Relaxed structures from a DFT study of CHCHC adsorbed on Al-terminated Al3Ti(110)

They can include metastable forms and reference structures, such as a clean host or a free molecule. Learned potentials proposed many of the starting structures, and made any amorphous part.

A slab (Al66C3H2Ti18), relaxed in rev-vdW-DF2 with the first 48 atoms held:
89
Lattice="10.842 0 0 -2.7105 12.9145 0 0 0 25" pbc="T T F"
Al 1.355 2.152 6
Al 4.066 2.152 6
Al 6.776 2.152 6
Al 9.487 2.152 6
Al -1.355 6.457 6
Al 1.355 6.457 6
Al 4.066 6.457 6
Al 6.776 6.457 6
Al -1.355 10.762 6
Al 1.355 10.762 6
Al 4.066 10.762 6
Al 6.776 10.762 6
Al 0 0 7.355
Ti 2.711 0 7.355
Al 5.421 0 7.355
Ti 8.132 0 7.355
Ti 0 4.305 7.355
Al 2.71 4.305 7.355
Ti 5.421 4.305 7.355
Al 8.132 4.305 7.355
Al 0 8.61 7.355
Ti 2.711 8.61 7.355
Al 5.421 8.61 7.355
Ti 8.131 8.61 7.355
Al 1.355 2.152 8.71
Al 4.066 2.152 8.71
Al 6.776 2.152 8.71
Al 9.487 2.152 8.71
Al -1.355 6.457 8.71
Al 1.355 6.457 8.71
Al 4.066 6.457 8.71
Al 6.776 6.457 8.71
Al -1.355 10.762 8.71
Al 1.355 10.762 8.71
Al 4.066 10.762 8.71
Al 6.776 10.762 8.71
Ti 0 0 10.066
Al 2.711 0 10.066
Ti 5.421 0 10.066
Al 8.132 0 10.066
Al 0 4.305 10.066
Ti 2.71 4.305 10.066
Al 5.421 4.305 10.066
Ti 8.132 4.305 10.066
Ti 0 8.61 10.066
Al 2.711 8.61 10.066
Ti 5.421 8.61 10.066
Al 8.131 8.61 10.066
Al 4.074 2.15 11.396
Al 6.793 2.142 11.441
Al 1.359 2.157 11.396
Al 9.482 6.449 11.406
Al 1.357 6.459 11.406
Al 4.064 6.465 11.409
Al 6.771 6.46 11.407
Al -1.364 10.765 11.409
Al 1.359 10.764 11.4
Al 6.768 10.757 11.387
Al 9.488 2.143 11.464
Al 4.078 10.765 11.454
Ti 2.711 0.002 12.751
Ti 0.006 4.306 12.779
Ti 5.42 4.29 12.797
Ti 2.7 8.62 12.794
Ti 8.136 8.595 12.784
Al 2.671 12.873 12.847
Al 8.126 4.325 12.887
Al 5.41 8.623 12.939
Al -2.656 12.911 12.851
Al 2.712 4.308 12.965
Al -0.002 8.585 12.964
Ti 5.459 12.905 12.986
Al 6.901 10.704 13.995
Al 1.375 2.138 14.052
Al 4.013 2.128 14.05
Al 6.776 6.447 14.066
Al -1.351 6.456 14.066
Al 1.361 6.458 14.063
Al 4.062 6.453 14.067
Al -1.33 10.753 14.059
Al 1.285 10.755 14.055
Al 6.65 2.24 14.152
Al 9.583 2.4 14.197
Al 3.898 10.751 14.151
C 8.131 1.188 14.828
C 5.342 11.591 15.215
C 8.537 0.005 15.464
H 5.811 10.86 15.915
H 9.453 0.045 16.082

A slab (Al66C3H2Ti18), relaxed in rev-vdW-DF2 with the first 48 atoms held:
89
Lattice="10.842 0 0 -2.7105 12.9145 0 0 0 25" pbc="T T F"
Al 1.355 2.152 6
Al 4.066 2.152 6
Al 6.776 2.152 6
Al 9.487 2.152 6
Al -1.355 6.457 6
Al 1.355 6.457 6
Al 4.066 6.457 6
Al 6.776 6.457 6
Al -1.355 10.762 6
Al 1.355 10.762 6
Al 4.066 10.762 6
Al 6.776 10.762 6
Al 0 0 7.355
Ti 2.711 0 7.355
Al 5.421 0 7.355
Ti 8.132 0 7.355
Ti 0 4.305 7.355
Al 2.71 4.305 7.355
Ti 5.421 4.305 7.355
Al 8.132 4.305 7.355
Al 0 8.61 7.355
Ti 2.711 8.61 7.355
Al 5.421 8.61 7.355
Ti 8.131 8.61 7.355
Al 1.355 2.152 8.71
Al 4.066 2.152 8.71
Al 6.776 2.152 8.71
Al 9.487 2.152 8.71
Al -1.355 6.457 8.71
Al 1.355 6.457 8.71
Al 4.066 6.457 8.71
Al 6.776 6.457 8.71
Al -1.355 10.762 8.71
Al 1.355 10.762 8.71
Al 4.066 10.762 8.71
Al 6.776 10.762 8.71
Ti 0 0 10.066
Al 2.711 0 10.066
Ti 5.421 0 10.066
Al 8.132 0 10.066
Al 0 4.305 10.066
Ti 2.71 4.305 10.066
Al 5.421 4.305 10.066
Ti 8.132 4.305 10.066
Ti 0 8.61 10.066
Al 2.711 8.61 10.066
Ti 5.421 8.61 10.066
Al 8.131 8.61 10.066
Al 1.36 2.154 11.433
Al 4.061 2.153 11.432
Al 6.779 2.151 11.403
Al 9.485 2.152 11.403
Al 4.064 6.447 11.409
Al -1.353 6.462 11.409
Al 1.353 6.457 11.41
Al 6.777 6.452 11.409
Al -1.341 10.76 11.447
Al 1.341 10.758 11.446
Al 4.06 10.761 11.406
Al 6.781 10.761 11.406
Ti 2.71 0.068 12.739
Ti 0.002 4.283 12.796
Ti 5.419 4.276 12.795
Ti 2.71 8.603 12.798
Ti 8.131 8.613 12.793
Ti 5.422 12.903 12.756
Al 2.71 4.28 12.927
Al 2.734 12.881 12.88
Al 8.109 12.881 12.88
Al 8.132 4.291 12.976
Al -0.001 8.637 12.952
Al 5.421 8.579 12.963
Al 6.81 2.111 14.06
Al 9.455 2.113 14.058
Al 1.35 6.45 14.066
Al 4.067 6.441 14.067
Al 6.78 6.445 14.065
Al -1.355 6.453 14.062
Al 4.09 10.744 14.062
Al 6.75 10.746 14.064
Al -1.423 10.756 14.139
Al 1.425 10.754 14.138
Al 1.272 2.214 14.183
Al 4.151 2.216 14.185
C 2.712 0.982 14.744
C 0.003 11.493 15.464
C 0.002 12.895 15.735
H 0.002 10.864 16.373
H 2.713 0.275 16.799
